Relaxed structures: I4/mmm Gd2BiO2(001) on P63/mmc Nb2AlC(0001)

5 cells of Gd2BiO2(001) on 9 of Nb2AlC(0001), with [1-10] along [1-100]; the film is strained by +1.5% and −2.3% in the plane and +0.4% along its normal. The learned potential PET-MAD placed the film on the substrate, for up to three pairs of terminations. DFT then relaxed up to 6 Å on each side of the interface, with the rest of the substrate held and the rest of the film rigid, and the same atoms of each slab alone.

The interface (18 Al, 10 Bi, 18 C, 20 Gd, 36 Nb and 20 O atoms), relaxed in r2SCAN+rVV10:
122
Lattice="0 5.3635 0 -13.9347 -2.6817 0 0 0 38.4" pbc="T T F"
Al -13.93 -0.896 6.912
Al -10.834 -0.896 6.912
Al -7.737 -0.896 6.912
Al -12.382 1.786 6.912
Al -9.285 1.786 6.912
Al -6.189 1.786 6.912
Al -3.092 1.786 6.912
Al -4.64 4.467 6.912
Al -1.544 4.467 6.912
Nb -12.388 -1.79 9.127
Nb -10.839 0.892 9.127
Nb -7.743 0.892 9.127
Nb -4.646 0.892 9.127
Nb -1.55 0.892 9.127
Nb -9.291 3.573 9.127
Nb -6.194 3.574 9.127
Nb -3.098 3.574 9.127
Nb -0.001 3.574 9.127
C -12.387 0 10.364
C -9.291 0 10.364
C -6.194 0 10.364
C -3.098 0 10.364
C -0.001 0 10.364
C -10.839 2.682 10.364
C -7.742 2.682 10.364
C -4.646 2.682 10.364
C -1.549 2.682 10.364
Nb -10.838 -0.894 11.617
Nb -7.742 -0.894 11.617
Nb -4.645 -0.894 11.617
Nb -12.386 1.788 11.617
Nb -9.29 1.788 11.617
Nb -6.193 1.788 11.617
Nb -3.097 1.788 11.617
Nb 0 1.788 11.617
Nb -1.548 4.47 11.617
Al -12.386 -1.788 13.847
Al -9.29 -1.788 13.847
Al -10.838 0.894 13.847
Al -7.742 0.894 13.847
Al -4.645 0.894 13.847
Al -1.548 0.894 13.847
Al -6.193 3.576 13.847
Al -3.097 3.576 13.847
Al 0 3.576 13.847
Nb -10.839 -0.886 16.083
Nb -7.75 -0.899 16.089
Nb -12.379 1.782 16.09
Nb -9.29 1.796 16.083
Nb -6.185 1.772 16.092
Nb -3.097 1.791 16.087
Nb -0.01 1.773 16.089
Nb -4.638 4.469 16.081
Nb -1.557 4.471 16.078
C -12.375 -0.002 17.337
C -9.292 0.022 17.348
C -6.181 -0.03 17.331
C -3.097 0.015 17.346
C -10.838 2.702 17.348
C -7.755 2.682 17.339
C -1.558 2.692 17.348
C -0.016 5.334 17.329
C -4.636 2.692 17.352
Nb -13.922 0.883 18.536
Nb -6.209 3.566 18.538
Nb -3.093 3.584 18.544
Nb -12.428 -1.792 18.557
Nb -9.321 -1.775 18.563
Nb -10.811 0.906 18.562
Nb -7.704 0.89 18.56
Nb -4.642 0.899 18.585
Nb -1.557 0.9 18.587
Bi -11.287 -0.632 20.917
Bi -6.017 -0.333 20.921
Bi -8.873 2.047 20.916
Bi -3.111 2.09 20.909
Bi -0.21 5.023 20.92
Gd -3.113 -0.468 22.977
Gd -5.907 2.184 23.002
Gd -0.319 2.183 23.003
Gd -8.697 -0.501 23.061
Gd -11.464 2.179 23.06
O -12.87 0.839 24.146
O -4.507 0.858 24.135
O -1.72 0.857 24.137
O -7.291 3.522 24.143
O -4.505 3.542 24.099
O -1.722 3.541 24.097
O -12.869 -1.831 24.159
O -10.08 -1.848 24.192
O -10.081 0.834 24.191
O -7.292 0.852 24.161
Gd -11.485 -0.5 25.326
Gd -5.889 -0.494 25.285
Gd -8.676 2.182 25.326
Gd -3.113 2.206 25.268
Gd -0.338 4.869 25.285
Bi -8.687 -0.493 27.464
Bi -3.114 -0.493 27.464
Bi -11.474 2.189 27.464
Bi -5.901 2.189 27.464
Bi -0.327 2.189 27.464
Gd -11.473 -0.493 29.525
Gd -5.899 -0.493 29.525
Gd -8.686 2.189 29.525
Gd -3.112 2.189 29.525
Gd -0.325 4.871 29.525
O -12.863 -1.831 30.747
O -10.077 -1.833 30.747
O -12.864 0.849 30.747
O -7.29 0.849 30.747
O -1.716 0.849 30.747
O -10.076 0.851 30.747
O -4.502 0.851 30.747
O -7.289 3.533 30.747
O -4.503 3.53 30.747
O -1.715 3.533 30.747
Gd -8.683 -0.49 31.711
Gd -3.109 -0.491 31.711
Gd -11.47 2.191 31.711
Gd -5.896 2.191 31.711
Gd -0.322 2.191 31.711

The strained slab of I4/mmm Gd2BiO2(001) alone (10 Bi, 20 Gd and 20 O atoms), relaxed in r2SCAN+rVV10:
50
Lattice="0 5.3635 0 -13.9347 -2.6817 0 0 0 25.6" pbc="T T F"
Bi -3.349 2.722 7.037
Bi -8.458 2.703 7.054
Bi -10.843 -0.744 7.224
Bi -0.974 4.642 7.218
Bi -5.904 -0.733 7.294
Gd -11.424 2.177 9.565
Gd -0.378 2.176 9.562
Gd -8.667 -0.504 9.702
Gd -3.139 -0.502 9.701
Gd -5.905 2.197 9.704
O -12.866 -1.858 10.675
O -12.876 0.824 10.674
O -10.083 -1.858 10.803
O -10.084 0.852 10.789
O -7.292 0.855 10.836
O -4.513 0.856 10.832
O -1.72 0.854 10.788
O -1.723 3.506 10.795
O -7.292 3.519 10.859
O -4.514 3.519 10.858
Gd -11.508 -0.506 11.849
Gd -0.298 4.857 11.848
Gd -5.902 -0.489 11.966
Gd -8.704 2.179 11.956
Gd -3.102 2.18 11.954
Bi -8.69 -0.491 14.136
Bi -3.116 -0.491 14.136
Bi -11.477 2.191 14.136
Bi -5.903 2.191 14.136
Bi -0.329 2.191 14.136
Gd -11.476 -0.491 16.197
Gd -5.902 -0.491 16.197
Gd -8.689 2.191 16.197
Gd -3.115 2.191 16.197
Gd -0.328 4.872 16.197
O -12.866 -1.829 17.42
O -10.08 -1.831 17.42
O -12.867 0.85 17.42
O -10.079 0.853 17.42
O -7.293 0.85 17.42
O -4.505 0.853 17.42
O -1.719 0.85 17.42
O -7.292 3.534 17.42
O -4.506 3.532 17.42
O -1.718 3.534 17.42
Gd -8.686 -0.489 18.384
Gd -3.112 -0.489 18.384
Gd -11.473 2.193 18.384
Gd -5.899 2.193 18.384
Gd -0.325 2.193 18.384

The interface (18 Al, 10 Bi, 18 C, 20 Gd, 36 Nb and 20 O atoms), relaxed in r2SCAN+rVV10:
122
Lattice="0 5.3635 0 -13.9347 -2.6817 0 0 0 40.32" pbc="T T F"
Al -13.93 -0.896 7.187
Al -10.834 -0.896 7.187
Al -7.737 -0.896 7.187
Al -12.382 1.786 7.187
Al -9.285 1.786 7.187
Al -6.189 1.786 7.187
Al -3.092 1.786 7.187
Al -4.64 4.467 7.187
Al -1.544 4.467 7.187
Nb -12.388 -1.79 9.402
Nb -10.839 0.892 9.402
Nb -7.743 0.892 9.402
Nb -4.646 0.892 9.402
Nb -1.55 0.892 9.402
Nb -9.291 3.573 9.402
Nb -6.194 3.574 9.402
Nb -3.098 3.574 9.402
Nb -0.001 3.574 9.402
C -12.387 0 10.639
C -9.291 0 10.639
C -6.194 0 10.639
C -3.098 0 10.639
C -0.001 0 10.639
C -10.839 2.682 10.639
C -7.742 2.682 10.639
C -4.646 2.682 10.639
C -1.549 2.682 10.639
Nb -10.838 -0.894 11.892
Nb -7.742 -0.894 11.892
Nb -4.645 -0.894 11.892
Nb -12.386 1.788 11.892
Nb -9.29 1.788 11.892
Nb -6.193 1.788 11.892
Nb -3.097 1.788 11.892
Nb 0 1.788 11.892
Nb -1.548 4.47 11.892
Al -12.386 -1.788 14.122
Al -9.29 -1.788 14.122
Al -10.838 0.894 14.122
Al -7.742 0.894 14.122
Al -4.645 0.894 14.122
Al -1.548 0.894 14.122
Al -6.193 3.576 14.122
Al -3.097 3.576 14.122
Al 0 3.576 14.122
Nb -10.841 -0.899 16.362
Nb -7.741 -0.898 16.366
Nb -12.387 1.783 16.373
Nb -9.29 1.784 16.361
Nb -6.193 1.783 16.375
Nb -3.099 1.783 16.361
Nb 0 1.783 16.373
Nb -4.647 4.464 16.367
Nb -1.547 4.466 16.361
C -12.388 0.01 17.632
C -9.287 -0.013 17.617
C -6.194 0.014 17.631
C -3.1 -0.013 17.617
C 0 0.01 17.631
C -10.844 2.674 17.624
C -7.738 2.682 17.63
C -4.649 2.683 17.631
C -1.543 2.673 17.623
Nb -12.386 -1.767 18.84
Nb -10.824 0.884 18.836
Nb -7.751 0.898 18.842
Nb -4.637 0.898 18.842
Nb -1.563 0.883 18.835
Nb -9.297 3.559 18.828
Nb -6.194 3.604 18.838
Nb -3.089 3.56 18.828
Nb -0.003 3.598 18.841
Gd -8.974 -0.489 21.906
Gd -3.406 -0.489 21.906
Gd -11.77 2.198 21.901
Gd -6.19 2.201 21.9
Gd -0.611 2.198 21.901
O -13.149 -1.828 23.011
O -10.365 -1.825 23.009
O -13.166 0.854 23.011
O -10.378 0.858 22.998
O -7.587 0.856 23
O -4.794 0.855 22.999
O -2.003 0.857 22.999
O -7.581 3.535 23.016
O -4.8 3.535 23.017
O -2.015 3.538 23.009
Gd -11.763 -0.485 24.16
Gd -6.191 -0.485 24.161
Gd -8.979 2.196 24.159
Gd -3.402 2.196 24.159
Gd -0.618 4.879 24.16
Bi -8.977 -0.485 26.404
Bi -3.404 -0.485 26.404
Bi -11.764 2.197 26.404
Bi -6.191 2.197 26.404
Bi -0.617 2.197 26.404
Gd -11.769 -0.484 28.611
Gd -6.195 -0.484 28.611
Gd -8.982 2.197 28.611
Gd -3.408 2.197 28.611
Gd -0.621 4.879 28.611
O -13.16 -1.826 29.693
O -10.373 -1.826 29.694
O -13.16 0.856 29.694
O -10.373 0.855 29.693
O -7.586 0.856 29.694
O -4.799 0.855 29.693
O -2.012 0.856 29.694
O -7.586 3.537 29.693
O -4.799 3.538 29.694
O -2.012 3.537 29.693
Gd -8.979 -0.486 30.807
Gd -3.405 -0.486 30.807
Gd -11.766 2.196 30.807
Gd -6.192 2.196 30.807
Gd -0.619 2.196 30.807
Bi -11.77 -0.478 33.272
Bi -6.196 -0.478 33.272
Bi -8.983 2.204 33.272
Bi -3.409 2.204 33.272
Bi -0.622 4.886 33.272

The strained slab of I4/mmm Gd2BiO2(001) alone (10 Bi, 20 Gd and 20 O atoms), relaxed in r2SCAN+rVV10:
50
Lattice="0 5.3635 0 -13.9347 -2.6817 0 0 0 25.6" pbc="T T F"
Gd -8.975 -0.485 7.132
Gd -3.401 -0.485 7.132
Gd -11.762 2.197 7.132
Gd -6.188 2.197 7.132
Gd -0.614 2.197 7.132
O -13.155 -1.826 8.156
O -10.368 -1.825 8.159
O -13.155 0.856 8.159
O -10.368 0.856 8.156
O -7.582 0.856 8.159
O -4.795 0.856 8.156
O -2.008 0.856 8.159
O -7.582 3.538 8.156
O -4.795 3.538 8.159
O -2.008 3.538 8.156
Gd -11.762 -0.485 9.406
Gd -6.188 -0.485 9.406
Gd -8.975 2.197 9.406
Gd -3.401 2.197 9.406
Gd -0.614 4.879 9.406
Bi -8.976 -0.485 11.489
Bi -3.402 -0.485 11.489
Bi -11.763 2.197 11.489
Bi -6.189 2.197 11.489
Bi -0.616 2.197 11.489
Gd -11.768 -0.484 13.696
Gd -6.194 -0.484 13.696
Gd -8.981 2.197 13.696
Gd -3.407 2.197 13.696
Gd -0.62 4.879 13.696
O -13.159 -1.826 14.779
O -10.372 -1.826 14.779
O -13.159 0.856 14.779
O -10.371 0.855 14.779
O -7.585 0.856 14.779
O -4.798 0.855 14.779
O -2.011 0.856 14.779
O -7.585 3.537 14.779
O -4.798 3.538 14.779
O -2.011 3.537 14.779
Gd -8.978 -0.486 15.892
Gd -3.404 -0.486 15.892
Gd -11.765 2.196 15.892
Gd -6.191 2.196 15.892
Gd -0.617 2.196 15.892
Bi -11.769 -0.478 18.357
Bi -6.195 -0.478 18.357
Bi -8.982 2.204 18.357
Bi -3.408 2.204 18.357
Bi -0.621 4.886 18.357

The interface (18 Al, 10 Bi, 18 C, 20 Gd, 36 Nb and 20 O atoms), relaxed in r2SCAN+rVV10:
122
Lattice="0 5.3635 0 -13.9347 -2.6817 0 0 0 40.32" pbc="T T F"
Nb -13.932 -0.895 7.336
Nb -10.835 -0.895 7.336
Nb -7.739 -0.895 7.336
Nb -12.384 1.786 7.336
Nb -9.287 1.786 7.336
Nb -6.191 1.787 7.336
Nb -3.094 1.786 7.336
Nb -4.642 4.468 7.336
Nb -1.546 4.468 7.336
C -12.384 -0.003 8.507
C -9.287 -0.003 8.507
C -6.19 -0.003 8.507
C -3.094 -0.003 8.507
C -13.932 2.679 8.507
C -10.835 2.679 8.507
C -7.739 2.679 8.507
C -4.642 2.679 8.507
C -1.546 2.679 8.507
Nb -12.382 -1.789 9.758
Nb -13.93 0.893 9.758
Nb -10.834 0.893 9.758
Nb -7.737 0.893 9.758
Nb -4.641 0.893 9.758
Nb -1.544 0.893 9.758
Nb -9.285 3.575 9.758
Nb -6.189 3.575 9.758
Nb -3.092 3.575 9.758
Al -10.838 -0.894 11.994
Al -7.742 -0.894 11.994
Al -4.645 -0.894 11.994
Al -12.386 1.788 11.994
Al -9.29 1.788 11.994
Al -6.193 1.788 11.994
Al -3.097 1.788 11.994
Al 0 1.788 11.994
Al -1.548 4.47 11.994
Nb -12.387 -1.777 14.229
Nb -9.278 -1.777 14.221
Nb -13.927 0.91 14.229
Nb -10.842 0.903 14.218
Nb -7.734 0.901 14.239
Nb -4.655 0.904 14.228
Nb -1.541 0.904 14.214
Nb -6.198 3.597 14.246
Nb -3.103 3.589 14.21
C -13.913 -2.667 15.493
C -12.401 0.024 15.487
C -9.286 -0.008 15.472
C -6.203 0.006 15.524
C -3.095 0.001 15.458
C -10.835 2.679 15.46
C -7.732 2.708 15.495
C -4.647 2.704 15.475
C -1.55 2.691 15.453
Nb -10.862 -0.898 16.671
Nb -4.634 -0.883 16.737
Nb -9.276 1.785 16.669
Nb -6.183 1.811 16.729
Nb -3.099 1.792 16.665
Nb -0.024 1.807 16.728
Nb -1.532 4.476 16.683
Nb -7.76 -0.885 16.793
Nb -12.361 1.803 16.767
Al -10.527 0.665 18.929
Al -1.735 0.81 18.936
Al -9.656 3.316 18.93
Al -2.93 3.403 18.907
Al -12.483 -1.561 19.026
Al -4.577 1.02 18.987
Al -7.716 1.138 19.016
Al -0.004 3.75 19.037
Al -6.1 3.744 19.091
Gd -8.849 -0.599 21.77
Gd -3.324 -0.588 21.799
Gd -6.087 2.047 21.831
Gd -11.675 2.068 21.753
Gd -0.516 2.062 21.786
O -13.059 -1.957 22.891
O -10.275 -1.95 22.859
O -13.049 0.728 22.889
O -10.263 0.73 22.866
O -7.486 0.722 22.933
O -4.694 0.727 22.945
O -1.917 0.733 22.904
O -7.491 3.41 22.903
O -4.693 3.413 22.912
O -1.908 3.418 22.882
Gd -11.654 -0.612 24.029
Gd -8.896 2.077 24.044
Gd -0.514 4.749 24.044
Gd -6.094 -0.623 24.077
Gd -3.292 2.084 24.065
Bi -8.877 -0.61 26.299
Bi -3.304 -0.61 26.299
Bi -11.664 2.072 26.299
Bi -6.09 2.072 26.299
Bi -0.517 2.072 26.299
Gd -11.669 -0.61 28.506
Gd -6.095 -0.61 28.506
Gd -8.882 2.072 28.506
Gd -3.308 2.072 28.506
Gd -0.521 4.754 28.506
O -13.06 -1.952 29.588
O -10.273 -1.951 29.589
O -13.06 0.731 29.589
O -10.273 0.73 29.588
O -7.486 0.731 29.589
O -4.699 0.73 29.588
O -1.912 0.731 29.589
O -7.486 3.412 29.588
O -4.699 3.413 29.589
O -1.912 3.412 29.588
Gd -8.879 -0.611 30.702
Gd -3.305 -0.611 30.702
Gd -11.666 2.07 30.702
Gd -6.092 2.07 30.702
Gd -0.518 2.07 30.702
Bi -11.67 -0.603 33.167
Bi -6.096 -0.603 33.167
Bi -8.883 2.078 33.167
Bi -3.309 2.078 33.167
Bi -0.522 4.76 33.167
